Relaxed structures from a DFT study of these cases:
- an O vacancy with added 2 H near the interface of Si4O5N2 on Si(001)
- an O vacancy near the interface of Si4O5N2 on Si(001)

They can include metastable forms and reference structures, such as a clean host or a free molecule. Learned potentials proposed many of the starting structures, and made any amorphous part.

A periodic cell (H8N22O53Si154), relaxed in r2SCAN:
237
Lattice="11.5491 0 0 0 11.5491 0 -0.5436 -0.5228 28.8671" pbc="T T T"
O 10.894 7.317 0.169
O 3.298 11.327 0.329
O 0.386 11.35 0.297
Si 10.291 11.427 0.494
Si 2.183 3.56 0.636
Si 9.283 3.86 0.593
O 5.146 6.028 0.595
Si 4.941 11.259 0.629
Si 4.566 7.539 0.654
Si 5.191 3.293 0.824
Si 9.45 7.458 1.01
Si 2.266 7.587 1.017
Si 1.836 11.351 1.119
Si 9.554 1.794 1.813
O 5.554 8.076 1.835
Si 5.463 5.239 2.041
Si 1.781 5.521 2.016
Si 9.541 9.588 1.962
Si 5.482 1.465 2.132
Si 1.828 1.83 2.222
Si 9.355 5.529 2.245
Si 5.53 9.666 2.288
Si 1.812 9.422 2.378
Si 7.579 1.718 3.266
Si 11.35 1.855 3.41
Si 7.373 5.606 3.433
Si 11.394 5.554 3.425
Si 7.61 9.652 3.395
Si 3.637 5.553 3.504
Si 11.333 9.45 3.51
Si 3.69 1.723 3.624
Si 3.684 9.562 3.739
Si 7.494 3.644 4.74
Si 7.492 7.609 4.713
Si 7.581 -0.068 4.823
Si 11.355 7.492 4.808
Si 11.365 11.441 4.779
Si 3.698 3.679 4.917
Si 11.377 3.697 4.859
Si 3.696 7.506 4.872
Si 3.642 11.445 5.049
Si 9.409 7.519 6.133
Si 1.746 3.672 6.237
Si 5.644 3.659 6.223
Si 9.416 3.688 6.165
Si 1.735 7.523 6.184
Si 5.636 7.546 6.188
Si 5.657 11.419 6.226
Si 9.483 11.43 6.189
Si 1.669 11.425 6.251
Si 9.425 5.618 7.541
Si 1.715 9.462 7.532
Si 9.456 9.462 7.503
Si 1.73 1.768 7.613
Si 5.635 1.754 7.606
Si 9.466 1.776 7.569
Si 1.75 5.617 7.578
Si 5.654 5.615 7.556
Si 5.62 9.47 7.553
Si 3.683 1.736 8.927
Si 7.557 1.734 8.948
Si 3.703 5.619 8.918
Si 11.361 5.618 8.927
Si 3.653 9.479 8.871
Si 7.552 9.465 8.898
Si 11.367 9.466 8.901
Si 11.373 1.762 8.961
Si 7.544 5.613 8.952
Si -0.162 -0.184 10.31
Si -0.162 3.68 10.293
Si 3.694 3.662 10.263
Si 7.551 3.66 10.274
Si -0.158 7.571 10.277
Si 3.671 7.581 10.258
Si 7.551 7.568 10.281
Si 3.668 11.36 10.287
Si 7.549 11.351 10.316
Si 5.588 -0.203 11.647
Si 1.778 3.643 11.64
Si 5.624 3.647 11.61
Si 9.463 3.634 11.63
Si 5.601 7.64 11.605
Si 9.482 7.591 11.637
Si 1.771 -0.199 11.69
Si 9.477 -0.196 11.69
Si 1.762 7.538 11.665
Si 5.584 5.658 12.814
Si 9.526 5.607 12.862
Si 5.594 1.712 12.989
Si 9.454 1.729 13.041
Si 1.78 5.566 12.977
Si 1.753 1.731 13.051
Si 1.812 9.438 13.094
Si 5.627 9.497 13.119
Si 9.482 9.46 13.11
Si 7.547 5.765 14.035
Si -0.177 5.453 14.298
Si 3.757 5.607 14.27
Si -0.185 1.667 14.425
Si 3.705 1.734 14.392
Si 7.498 1.71 14.372
Si -0.115 9.375 14.46
Si 3.719 9.424 14.538
Si 7.568 9.617 14.523
Si 7.361 3.846 15.273
Si 7.557 7.539 15.588
Si 3.696 3.707 15.682
Si -0.046 7.342 15.67
Si -0.18 -0.252 15.832
Si 3.715 -0.132 15.831
Si -0.266 3.564 15.806
Si 3.785 7.401 15.828
Si 7.62 -0.011 16.061
Si 9.083 3.863 16.753
Si 5.654 4.424 16.785
Si 9.501 7.095 16.805
Si 1.765 4.171 16.939
Si 1.843 6.556 16.865
Si 5.806 6.773 16.936
H 1.734 1.652 17.046
Si 1.734 0.153 17.078
Si 5.568 -0.017 17.306
N 9.27 5.436 17.422
Si 9.674 -0.022 17.489
O 8.32 2.762 17.78
O 5.323 10.138 18.199
O 6.066 3.962 18.344
H 1.964 6.748 18.323
N 5.65 1.366 18.427
H 0.853 8.526 18.436
O 10.248 1.141 18.536
O 2.018 3.699 18.503
O 6.265 6.966 18.505
N 9.737 7.647 18.457
O 9.435 10.257 18.475
Si 6.916 2.602 18.605
Si 9.656 6.008 18.965
Si 1.812 0.059 19.447
O 3.221 8.795 19.399
O 11.091 5.444 19.455
Si 9.344 8.968 19.45
Si 4.338 9.983 19.505
N 3.54 -0.024 19.61
Si 1.605 8.6 19.687
Si 4.536 1.377 19.793
Si 7.102 7.057 19.894
Si 10.835 1.419 20.045
N 1.013 1.594 19.985
Si 1.93 3.121 20.017
N 7.754 8.666 20.028
O 7.416 2.311 20.106
N 8.444 5.914 20.141
N 1.173 10.202 20.277
N 3.481 2.586 20.575
O 1.239 7.227 20.589
O 7.478 -0.313 20.806
Si 0.414 5.779 20.785
O 10.333 9.138 20.782
O 5.312 9.666 20.765
O 10.118 2.62 20.877
O 1.358 4.413 20.927
H 6.099 6.83 20.935
O 10.506 0.132 20.965
Si 6.919 9.736 21.057
Si 7.034 1.192 21.239
Si -0.204 10.342 21.278
N 5.354 1.207 21.351
Si 8.99 5.664 21.749
N 10.731 5.909 22.025
H 2.874 0.583 22.084
Si 3.865 1.664 22.076
Si 9.242 2.703 22.268
O 8.6 4.184 22.279
O 8.003 1.656 22.446
O 8.073 6.729 22.557
O 7.215 9.283 22.599
O 0.341 10.493 22.802
Si 7.185 7.832 23.322
O 5.606 7.413 23.381
O 10.186 2.435 23.548
O 3.939 2.08 23.653
H 1.26 4.775 23.735
Si 10.95 6.198 23.718
O 10.8 7.783 24.076
Si 0.957 10.963 24.249
H 7.055 4.418 24.329
N 0.846 5.492 24.317
O 3.201 8.115 24.35
O 2.486 -0.026 24.368
O 9.634 5.575 24.456
Si 4.677 7.524 24.701
O 0.069 0.64 24.803
Si 3.563 1.071 24.917
N 7.814 7.777 24.918
Si 10.441 1.722 24.976
N 7.092 4.983 25.166
N 0.861 9.526 25.167
Si 8.369 6.116 25.318
O 4.888 0.289 25.425
O 4.572 6.043 25.392
Si 10.887 8.791 25.351
O 9.769 9.953 25.422
O 9.151 0.955 25.588
Si 2.178 8.537 25.561
N 5.358 8.634 25.827
O 10.868 2.88 26.002
Si 1.336 5.581 25.974
Si 7.038 8.851 26.039
N 7.248 10.572 26.024
O 3.013 1.983 26.133
Si 5.718 5.165 26.171
O 1.79 7.111 26.229
Si 8.873 11.046 26.237
O 2.465 4.502 26.404
Si 5.91 -0.063 26.655
O 10.85 7.954 26.729
O 2.949 9.41 26.669
N 5.089 3.691 26.795
N 8.855 6.18 26.944
Si 3.392 3.314 27.015
N -0.004 5.3 27.022
Si 4.441 9.117 27.182
O 6.471 1.314 27.3
Si -0.42 3.67 27.375
O 6.279 6.05 27.423
Si 10.441 6.546 27.431
O 7.437 8.4 27.556
O 9.216 11.04 27.828
Si 6.076 2.771 27.926
N 5.091 10.552 27.888
Si 7.611 6.814 27.951
O 0.722 2.85 28.166
O 4.36 7.899 28.224
O 9.919 3.676 28.415
O 7.448 3.447 28.455
H 1.202 7.314 28.531
N 3.185 2.998 28.729

A periodic cell (H8N22O53Si154, charge +1, net moment 1 μB), relaxed in r2SCAN:
237
Lattice="11.5491 0 0 0 11.5491 0 -0.5436 -0.5228 28.8671" pbc="T T T"
O 10.907 7.298 0.17
O 0.395 11.341 0.302
O 3.304 11.317 0.329
Si 10.3 11.412 0.495
Si 2.194 3.546 0.645
Si 9.292 3.841 0.591
O 5.15 6.016 0.598
Si 4.946 11.243 0.632
Si 4.569 7.526 0.66
Si 5.202 3.277 0.83
Si 9.462 7.442 1.01
Si 2.268 7.583 1.016
Si 1.845 11.342 1.122
Si 9.557 1.779 1.815
O 5.546 8.062 1.851
Si 5.468 5.229 2.042
Si 1.783 5.516 2.012
Si 9.546 9.576 1.961
Si 5.485 1.45 2.139
Si 1.833 1.819 2.23
Si 9.363 5.515 2.243
Si 5.529 9.655 2.294
Si 1.815 9.416 2.383
Si 7.581 1.712 3.267
Si 11.35 1.85 3.412
Si 7.378 5.603 3.428
Si 11.398 5.551 3.423
Si 7.612 9.648 3.394
Si 3.637 5.551 3.5
Si 11.333 9.449 3.514
Si 3.693 1.717 3.63
Si 3.684 9.561 3.746
Si 7.492 3.643 4.735
Si 7.491 7.606 4.709
Si 7.578 -0.072 4.824
Si 11.352 7.489 4.808
Si 11.358 11.441 4.787
Si 3.692 3.68 4.912
Si 11.375 3.697 4.856
Si 3.692 7.503 4.871
Si 3.639 11.444 5.058
Si 9.405 7.522 6.132
Si 1.74 3.677 6.234
Si 5.637 3.668 6.212
Si 9.412 3.697 6.159
Si 1.73 7.525 6.183
Si 5.633 7.547 6.183
Si 5.657 11.422 6.232
Si 9.472 11.436 6.199
Si 1.663 11.429 6.258
Si 9.416 5.622 7.539
Si 1.706 9.464 7.534
Si 9.443 9.463 7.506
Si 1.72 1.779 7.614
Si 5.624 1.771 7.597
Si 9.452 1.794 7.568
Si 1.741 5.622 7.576
Si 5.645 5.619 7.552
Si 5.614 9.468 7.552
Si 3.676 1.756 8.921
Si 7.538 1.776 8.945
Si 3.694 5.628 8.914
Si 7.531 5.622 8.949
Si 11.351 5.627 8.924
Si 3.646 9.484 8.869
Si 7.538 9.463 8.906
Si 11.354 9.472 8.901
Si 11.359 1.78 8.958
Si -0.179 -0.169 10.298
Si 3.659 -0.173 10.27
Si 7.528 -0.167 10.278
Si -0.179 3.697 10.296
Si 3.686 3.679 10.267
Si 7.528 3.694 10.3
Si -0.178 7.578 10.276
Si 3.659 7.587 10.257
Si 7.53 7.559 10.296
Si 5.584 -0.17 11.619
Si 9.441 -0.164 11.65
Si 1.766 3.661 11.634
Si 5.594 3.692 11.646
Si 9.452 3.667 11.646
Si 5.574 7.637 11.623
Si 9.467 7.587 11.644
Si 1.761 -0.181 11.667
Si 1.745 7.554 11.657
Si 9.517 5.622 12.916
Si 5.522 5.688 12.901
Si 1.743 1.746 13.035
Si 5.591 1.729 12.984
Si 9.421 1.742 13.024
Si 1.754 5.584 12.974
Si 1.802 9.462 13.072
Si 5.64 9.534 13.076
Si 9.424 9.499 13.051
Si 7.521 5.784 14.069
Si -0.15 5.466 14.345
Si -0.206 1.679 14.386
Si 7.483 1.72 14.382
Si 3.695 1.768 14.375
Si 3.646 5.663 14.366
Si -0.177 9.433 14.359
Si 3.743 9.475 14.478
Si 7.552 9.622 14.517
Si 7.319 3.855 15.288
Si -0.13 7.437 15.59
Si 7.527 7.556 15.618
Si 3.677 3.718 15.727
Si -0.219 -0.239 15.795
Si 3.737 -0.105 15.809
Si 11.212 3.543 15.81
Si 3.781 7.523 15.854
Si 7.619 -0.017 16.055
Si 9.032 3.859 16.772
Si 5.633 4.434 16.833
Si 9.479 7.104 16.817
Si 1.734 7.75 16.946
Si 1.728 -0.062 17.046
H 1.731 1.666 17.011
Si 1.723 3.305 16.981
Si 5.782 6.795 16.974
Si 5.581 -0.035 17.304
N 9.275 5.432 17.413
H 1.644 9.224 17.36
Si 9.667 -0.054 17.489
O 8.297 2.754 17.803
O 5.356 10.093 18.164
N 5.648 1.331 18.444
O 6.041 3.942 18.376
O 10.247 1.118 18.52
O 6.264 6.955 18.533
N 9.814 7.614 18.462
O 9.49 10.213 18.471
Si 6.898 2.584 18.634
O 1.979 3.611 18.556
Si 9.693 5.974 18.965
Si 1.834 -0.081 19.448
O 11.095 5.34 19.459
O 3.349 8.685 19.485
Si 9.392 8.924 19.456
Si 4.425 9.919 19.502
N 3.56 -0.118 19.595
Si 4.546 1.295 19.818
Si 7.13 7.037 19.91
Si 10.844 1.337 20.035
N 1.033 1.462 19.964
N 7.794 8.64 20.012
O 7.407 2.295 20.129
Si 1.928 2.994 20.078
N 8.47 5.893 20.133
N 1.193 10.031 20.23
O 1.312 7.048 20.512
N 3.486 2.487 20.605
Si 2.091 8.523 20.554
O 7.549 -0.331 20.8
Si 0.426 5.661 20.788
O 10.337 9.059 20.817
O 5.396 9.67 20.769
O 10.531 0.027 20.911
O 10.149 2.532 20.886
O 1.335 4.272 20.963
H 6.132 6.819 20.956
Si 6.999 9.717 21.064
Si 7.06 1.154 21.254
Si -0.178 10.251 21.262
N 5.378 1.125 21.362
Si 9.01 5.63 21.746
H 2.612 8.601 21.921
N 10.754 5.86 22.023
H 2.926 0.471 22.105
Si 3.894 1.573 22.107
O 8.624 4.142 22.248
Si 9.266 2.663 22.274
O 8.024 1.622 22.461
O 8.093 6.693 22.552
O 7.285 9.255 22.599
O 0.404 10.447 22.766
Si 7.217 7.803 23.329
O 5.63 7.412 23.378
O 10.21 2.418 23.553
O 3.953 2.027 23.665
Si 10.967 6.162 23.72
H 1.22 4.683 23.775
O 10.817 7.749 24.063
Si 0.98 10.919 24.24
H 7.072 4.374 24.338
N 0.864 5.46 24.316
O 2.505 -0.068 24.382
O 9.644 5.541 24.448
O 3.224 8.086 24.358
Si 4.703 7.501 24.705
O 0.079 0.597 24.762
Si 3.578 1.028 24.942
N 7.836 7.743 24.924
Si 10.466 1.688 24.975
N 7.109 4.947 25.169
N 0.876 9.486 25.155
Si 8.385 6.078 25.324
Si 10.9 8.755 25.345
O 4.908 0.254 25.436
O 4.596 6.014 25.382
O 9.787 9.922 25.417
O 9.175 0.925 25.585
Si 2.196 8.505 25.565
N 5.378 8.608 25.834
O 10.911 2.838 26.001
Si 1.35 5.55 25.978
Si 7.059 8.823 26.044
N 7.268 10.544 26.027
O 3.026 1.948 26.147
Si 5.733 5.135 26.172
O 1.804 7.079 26.228
Si 8.893 11.016 26.236
O 2.478 4.468 26.399
Si 5.932 -0.091 26.667
O 10.863 7.915 26.719
O 2.963 9.383 26.671
N 5.1 3.662 26.797
N 8.87 6.143 26.948
Si 3.404 3.286 27.022
N 0.011 5.266 27.027
Si 4.457 9.094 27.186
O 6.49 1.289 27.308
Si -0.403 3.635 27.378
O 6.292 6.025 27.421
Si 10.455 6.514 27.435
O 7.46 8.371 27.558
O 9.233 11.016 27.826
Si 6.087 2.746 27.931
N 5.106 10.529 27.895
Si 7.625 6.784 27.953
O 0.735 2.821 28.176
O 4.376 7.879 28.23
O 9.925 3.637 28.404
O 7.454 3.433 28.46
H 1.204 7.318 28.532
N 3.195 2.981 28.736

A periodic cell (H8N22O53Si154, charge +2), relaxed in r2SCAN:
237
Lattice="11.5491 0 0 0 11.5491 0 -0.5436 -0.5228 28.8671" pbc="T T T"
O 10.901 7.304 0.169
O 0.385 11.345 0.325
O 3.301 11.327 0.358
Si 10.287 11.424 0.485
Si 2.189 3.546 0.623
Si 9.285 3.854 0.58
O 5.148 6.018 0.605
Si 4.948 11.26 0.618
Si 4.575 7.532 0.652
Si 5.196 3.278 0.807
Si 9.453 7.446 0.995
Si 2.27 7.58 1.006
Si 1.836 11.346 1.127
Si 9.548 1.791 1.822
O 5.555 8.074 1.842
Si 5.466 5.228 2.043
Si 1.783 5.516 2.023
Si 9.531 9.578 1.963
Si 5.489 1.464 2.145
Si 1.823 1.833 2.242
Si 9.359 5.524 2.245
Si 5.528 9.658 2.302
Si 1.806 9.401 2.388
Si 7.581 1.716 3.273
Si 11.341 1.856 3.413
Si 11.393 5.547 3.422
Si 7.378 5.598 3.431
Si 7.608 9.652 3.404
Si 3.636 5.538 3.502
Si 11.32 9.457 3.508
Si 3.691 1.717 3.624
Si 3.671 9.554 3.744
Si 7.491 3.645 4.748
Si 7.49 7.607 4.715
Si 7.579 -0.07 4.834
Si 11.354 7.491 4.811
Si 11.358 11.439 4.794
Si 3.691 3.674 4.927
Si 11.37 3.7 4.87
Si 3.694 7.493 4.879
Si 3.639 11.434 5.058
Si 9.403 7.525 6.133
Si 9.472 -0.112 6.201
Si 1.739 3.671 6.24
Si 5.638 3.659 6.222
Si 9.41 3.691 6.17
Si 1.73 7.526 6.184
Si 5.633 7.547 6.188
Si 5.654 11.421 6.23
Si 1.662 11.429 6.258
Si 9.42 5.622 7.539
Si 1.716 9.463 7.539
Si 9.447 9.467 7.509
Si 1.724 1.772 7.621
Si 5.622 1.76 7.607
Si 9.455 1.786 7.578
Si 1.742 5.619 7.578
Si 5.64 5.617 7.555
Si 5.614 9.473 7.556
Si 3.676 1.743 8.931
Si 7.539 1.744 8.948
Si 3.695 5.627 8.916
Si 7.532 5.622 8.944
Si 11.352 5.627 8.922
Si 3.652 9.486 8.877
Si 7.54 9.476 8.905
Si 11.357 9.475 8.9
Si 11.362 1.768 8.962
Si -0.167 -0.175 10.306
Si 3.663 -0.178 10.29
Si 7.532 -0.178 10.316
Si -0.169 3.691 10.287
Si 3.682 3.674 10.262
Si 7.527 3.673 10.269
Si -0.166 7.576 10.268
Si 3.663 7.584 10.255
Si 7.534 7.571 10.274
Si 9.444 3.638 11.613
Si 1.768 3.656 11.638
Si 5.605 3.671 11.622
Si 5.59 7.649 11.609
Si 9.467 7.6 11.623
Si 1.762 -0.185 11.689
Si 5.575 -0.182 11.662
Si 9.464 -0.177 11.677
Si 1.751 7.553 11.657
Si 9.497 5.609 12.835
Si 5.548 5.68 12.836
Si 1.748 1.746 13.046
Si 5.573 1.743 13.004
Si 9.452 1.745 13.034
Si 1.764 5.584 12.963
Si 1.809 9.45 13.083
Si 5.616 9.507 13.114
Si 9.462 9.477 13.079
Si 7.531 5.777 14.043
Si -0.206 5.449 14.263
Si 3.714 5.653 14.302
Si -0.184 1.692 14.434
Si 7.496 1.72 14.373
Si 3.678 1.779 14.421
Si -0.141 9.401 14.419
Si 3.712 9.444 14.538
Si 7.563 9.619 14.515
Si 7.338 3.856 15.271
Si -0.084 7.355 15.579
Si 7.543 7.549 15.595
Si 3.643 3.765 15.715
Si -0.175 -0.246 15.808
Si 3.715 -0.114 15.824
Si -0.258 3.599 15.811
Si 3.743 7.447 15.869
Si 7.629 -0.013 16.044
Si 9.073 3.865 16.753
Si 5.637 4.436 16.794
Si 9.506 7.091 16.8
Si 1.742 6.729 16.919
Si 5.787 6.792 16.95
Si 1.733 4.288 17.025
Si 1.734 0.14 17.071
H 1.713 1.638 17.063
Si 5.581 -0.027 17.293
N 9.289 5.433 17.412
Si 9.691 -0.036 17.484
O 8.31 2.76 17.764
O 5.365 10.106 18.157
O 6.056 3.951 18.335
H 1.545 7.32 18.255
N 5.658 1.345 18.418
N 9.804 7.632 18.438
O 10.252 1.139 18.512
O 2 3.686 18.529
O 6.279 6.958 18.505
O 9.48 10.232 18.454
Si 6.912 2.593 18.604
Si 9.699 5.997 18.963
Si 1.836 -0.055 19.428
Si 9.388 8.943 19.439
O 11.118 5.401 19.457
O 3.341 8.717 19.468
Si 4.423 9.944 19.491
N 3.568 -0.092 19.585
Si 4.547 1.325 19.79
Si 7.13 7.052 19.89
Si 10.861 1.37 20.026
N 1.041 1.505 19.96
Si 1.934 3.043 20.028
N 7.792 8.654 19.998
O 7.421 2.305 20.099
N 8.475 5.912 20.127
N 1.199 10.06 20.236
N 3.493 2.526 20.569
O 1.322 7.09 20.604
Si 2.109 8.567 20.57
O 7.546 -0.317 20.789
Si 0.438 5.694 20.805
O 10.332 9.085 20.796
O 5.394 9.683 20.76
O 10.539 0.058 20.901
O 10.148 2.561 20.872
H 6.13 6.83 20.934
O 1.339 4.303 20.958
Si 6.995 9.732 21.05
Si 7.06 1.173 21.23
Si -0.18 10.275 21.246
N 5.378 1.16 21.339
Si 9.006 5.642 21.739
H 2.672 8.668 21.918
N 10.746 5.872 22.026
H 2.916 0.517 22.08
Si 3.891 1.612 22.072
O 8.617 4.157 22.247
Si 9.263 2.678 22.256
O 8.021 1.639 22.441
O 8.087 6.696 22.558
O 7.283 9.265 22.588
O 0.378 10.454 22.767
Si 7.212 7.816 23.315
O 5.624 7.426 23.374
O 10.202 2.427 23.542
O 3.954 2.045 23.645
Si 10.96 6.17 23.716
H 1.259 4.736 23.75
O 10.806 7.756 24.072
Si 0.969 10.931 24.225
H 7.064 4.392 24.33
N 0.859 5.472 24.318
O 2.496 -0.056 24.365
O 3.215 8.1 24.362
O 9.647 5.546 24.461
Si 4.694 7.515 24.695
O 0.072 0.607 24.768
Si 3.571 1.042 24.909
N 7.827 7.755 24.919
Si 10.458 1.699 24.959
N 7.104 4.957 25.168
N 0.868 9.502 25.157
Si 8.38 6.092 25.312
Si 10.895 8.767 25.342
O 4.896 0.267 25.431
O 4.587 6.03 25.382
O 9.778 9.931 25.422
O 9.166 0.94 25.582
Si 2.185 8.519 25.564
N 5.371 8.621 25.831
O 10.895 2.848 25.996
Si 1.344 5.566 25.972
Si 7.054 8.834 26.035
N 7.261 10.555 26.028
O 3.021 1.96 26.128
Si 5.727 5.151 26.162
O 1.799 7.094 26.239
Si 8.887 11.031 26.224
O 2.471 4.485 26.411
Si 5.924 -0.078 26.649
O 10.857 7.935 26.727
O 2.951 9.393 26.68
N 5.093 3.676 26.792
N 8.86 6.155 26.945
Si 3.399 3.293 26.997
N 0.004 5.28 27.027
Si 4.449 9.105 27.176
O 6.486 1.297 27.303
Si -0.415 3.649 27.361
O 6.28 6.031 27.425
Si 10.447 6.528 27.425
O 7.447 8.384 27.557
O 9.228 11.035 27.824
Si 6.083 2.757 27.909
Si 7.614 6.797 27.939
N 5.096 10.543 27.892
O 0.72 2.83 28.172
O 4.374 7.898 28.235
O 9.923 3.648 28.408
O 7.442 3.442 28.463
H 1.198 7.316 28.526
N 3.189 2.978 28.726

A periodic cell (H8N22O53Si154), relaxed in r2SCAN:
237
Lattice="11.5491 0 0 0 11.5491 0 -0.5436 -0.5228 28.8671" pbc="T T T"
O 10.902 7.307 0.166
O 0.391 11.348 0.295
O 3.301 11.325 0.324
Si 10.296 11.421 0.491
Si 2.19 3.554 0.637
Si 9.289 3.851 0.586
O 5.146 6.024 0.592
Si 4.944 11.254 0.627
Si 4.567 7.534 0.654
Si 5.196 3.285 0.822
Si 9.457 7.452 1.007
Si 2.267 7.586 1.014
Si 1.841 11.349 1.117
Si 9.555 1.789 1.811
O 5.551 8.072 1.838
Si 5.464 5.235 2.038
Si 1.783 5.52 2.013
Si 9.543 9.584 1.958
Si 5.483 1.459 2.132
Si 1.83 1.827 2.223
Si 9.36 5.523 2.239
Si 5.529 9.663 2.287
Si 1.812 9.421 2.376
Si 7.579 1.719 3.264
Si 11.349 1.857 3.408
Si 7.376 5.607 3.426
Si 11.395 5.555 3.424
Si 7.61 9.653 3.391
Si 3.638 5.555 3.501
Si 11.332 9.453 3.509
Si 3.69 1.723 3.624
Si 3.683 9.564 3.737
Si 7.491 3.646 4.736
Si 7.49 7.611 4.708
Si 7.578 -0.067 4.82
Si 11.351 7.495 4.808
Si 11.36 11.445 4.78
Si 3.694 3.682 4.913
Si 11.373 3.7 4.857
Si 3.692 7.509 4.87
Si 3.637 11.447 5.047
Si 9.403 7.527 6.133
Si 9.476 -0.111 6.19
Si 1.741 3.678 6.235
Si 5.639 3.666 6.217
Si 9.411 3.695 6.163
Si 1.73 7.53 6.183
Si 5.633 7.553 6.185
Si 5.652 11.424 6.221
Si 1.664 11.432 6.251
Si 9.416 5.625 7.539
Si 1.708 9.47 7.532
Si 9.444 9.473 7.506
Si 1.722 1.776 7.612
Si 5.624 1.762 7.598
Si 9.454 1.786 7.57
Si 1.743 5.624 7.575
Si 5.646 5.622 7.551
Si 5.613 9.478 7.551
Si 3.677 1.749 8.924
Si 7.539 1.75 8.945
Si 3.696 5.629 8.914
Si 7.532 5.624 8.949
Si 11.353 5.628 8.923
Si 3.646 9.491 8.87
Si 7.538 9.481 8.904
Si 11.357 9.478 8.901
Si 11.364 1.774 8.959
Si -0.174 -0.17 10.309
Si 3.66 -0.175 10.285
Si 7.529 -0.174 10.319
Si -0.173 3.693 10.292
Si 3.685 3.675 10.262
Si 7.528 3.674 10.275
Si -0.171 7.582 10.271
Si 3.661 7.591 10.253
Si 7.534 7.578 10.278
Si 9.443 3.643 11.62
Si 1.77 3.658 11.636
Si 5.604 3.674 11.626
Si 9.466 7.601 11.628
Si 5.586 7.653 11.608
Si 1.763 -0.18 11.687
Si 5.569 -0.176 11.66
Si 9.461 -0.17 11.685
Si 1.75 7.553 11.656
Si 9.493 5.613 12.848
Si 5.554 5.685 12.84
Si 5.571 1.742 13.009
Si 9.447 1.752 13.047
Si 1.762 5.583 12.969
Si 1.745 1.75 13.052
Si 1.805 9.454 13.082
Si 5.615 9.512 13.117
Si 9.458 9.48 13.086
Si 7.528 5.781 14.045
Si -0.206 5.451 14.265
Si 3.716 5.654 14.297
Si -0.184 1.697 14.434
Si 7.489 1.726 14.374
Si 3.677 1.785 14.42
Si -0.14 9.402 14.417
Si 3.709 9.444 14.536
Si 7.559 9.621 14.517
Si 7.341 3.86 15.281
Si -0.091 7.359 15.583
Si 7.541 7.551 15.604
Si 3.641 3.771 15.722
Si -0.182 -0.243 15.811
Si 3.716 -0.112 15.823
Si -0.266 3.6 15.822
Si 3.739 7.446 15.868
Si 7.627 -0.009 16.048
Si 9.074 3.868 16.75
Si 5.633 4.436 16.794
Si 9.504 7.096 16.796
Si 1.739 6.728 16.915
Si 5.782 6.789 16.947
Si 1.727 4.29 17.02
Si 1.732 0.143 17.062
H 1.72 1.641 17.075
Si 5.581 -0.026 17.286
N 9.284 5.438 17.419
Si 9.682 -0.036 17.476
O 8.312 2.766 17.777
O 5.366 10.111 18.165
O 6.048 3.952 18.346
H 1.549 7.314 18.255
N 5.658 1.345 18.423
N 9.806 7.635 18.444
O 10.248 1.136 18.516
O 1.996 3.694 18.536
O 6.268 6.961 18.512
O 9.479 10.239 18.465
Si 6.91 2.598 18.603
Si 9.699 6 18.959
Si 1.832 -0.053 19.414
Si 9.388 8.945 19.437
O 11.114 5.399 19.466
O 3.341 8.719 19.474
Si 4.421 9.948 19.492
N 3.564 -0.091 19.593
Si 4.545 1.326 19.787
Si 7.129 7.053 19.886
Si 10.858 1.37 20.022
N 1.038 1.507 19.963
Si 1.93 3.045 20.025
N 7.791 8.656 20.001
O 7.414 2.311 20.104
N 8.475 5.915 20.129
N 1.194 10.061 20.231
N 3.489 2.527 20.57
O 1.32 7.091 20.612
Si 2.103 8.57 20.567
O 7.543 -0.315 20.795
Si 0.435 5.694 20.808
O 10.327 9.089 20.803
O 5.39 9.686 20.764
O 10.539 0.063 20.908
O 10.145 2.561 20.874
H 6.136 6.833 20.938
O 1.337 4.303 20.966
Si 6.993 9.732 21.049
Si 7.054 1.176 21.229
Si -0.181 10.278 21.244
N 5.373 1.159 21.341
Si 9.005 5.645 21.738
H 2.662 8.676 21.918
N 10.744 5.872 22.03
H 2.909 0.516 22.082
Si 3.884 1.611 22.07
O 8.617 4.159 22.248
Si 9.26 2.679 22.256
O 8.015 1.642 22.443
O 8.088 6.697 22.56
O 7.28 9.266 22.588
O 0.383 10.457 22.764
Si 7.212 7.818 23.317
O 5.625 7.424 23.374
O 10.196 2.428 23.544
O 3.949 2.048 23.642
Si 10.958 6.173 23.719
H 1.247 4.73 23.751
O 10.807 7.76 24.068
Si 0.972 10.933 24.224
H 7.069 4.393 24.332
N 0.859 5.475 24.316
O 2.497 -0.051 24.367
O 3.218 8.097 24.356
O 9.644 5.551 24.46
Si 4.697 7.515 24.699
O 0.073 0.609 24.761
Si 3.573 1.049 24.913
N 7.827 7.759 24.918
Si 10.459 1.701 24.963
N 7.105 4.962 25.167
N 0.871 9.502 25.15
Si 8.379 6.097 25.319
Si 10.896 8.77 25.342
O 4.9 0.271 25.424
O 4.591 6.029 25.38
O 9.781 9.935 25.418
O 9.169 0.94 25.584
Si 2.189 8.519 25.56
N 5.371 8.623 25.828
O 10.905 2.851 25.992
Si 1.344 5.565 25.974
Si 7.052 8.838 26.037
N 7.261 10.559 26.021
O 3.024 1.967 26.126
Si 5.729 5.149 26.168
O 1.799 7.094 26.229
Si 8.887 11.031 26.232
O 2.474 4.486 26.399
Si 5.921 -0.077 26.654
O 10.86 7.933 26.721
O 2.956 9.397 26.666
N 5.096 3.677 26.792
N 8.863 6.163 26.945
Si 3.4 3.297 27.011
N 0.003 5.28 27.021
Si 4.45 9.107 27.18
O 6.481 1.302 27.298
Si -0.41 3.648 27.367
O 6.287 6.039 27.419
Si 10.449 6.529 27.43
O 7.45 8.388 27.553
O 9.224 11.029 27.824
Si 6.081 2.759 27.925
Si 7.619 6.801 27.95
N 5.099 10.543 27.887
O 0.728 2.836 28.169
O 4.368 7.889 28.222
O 9.918 3.647 28.394
O 7.449 3.442 28.456
H 1.204 7.314 28.528
N 3.191 2.987 28.726
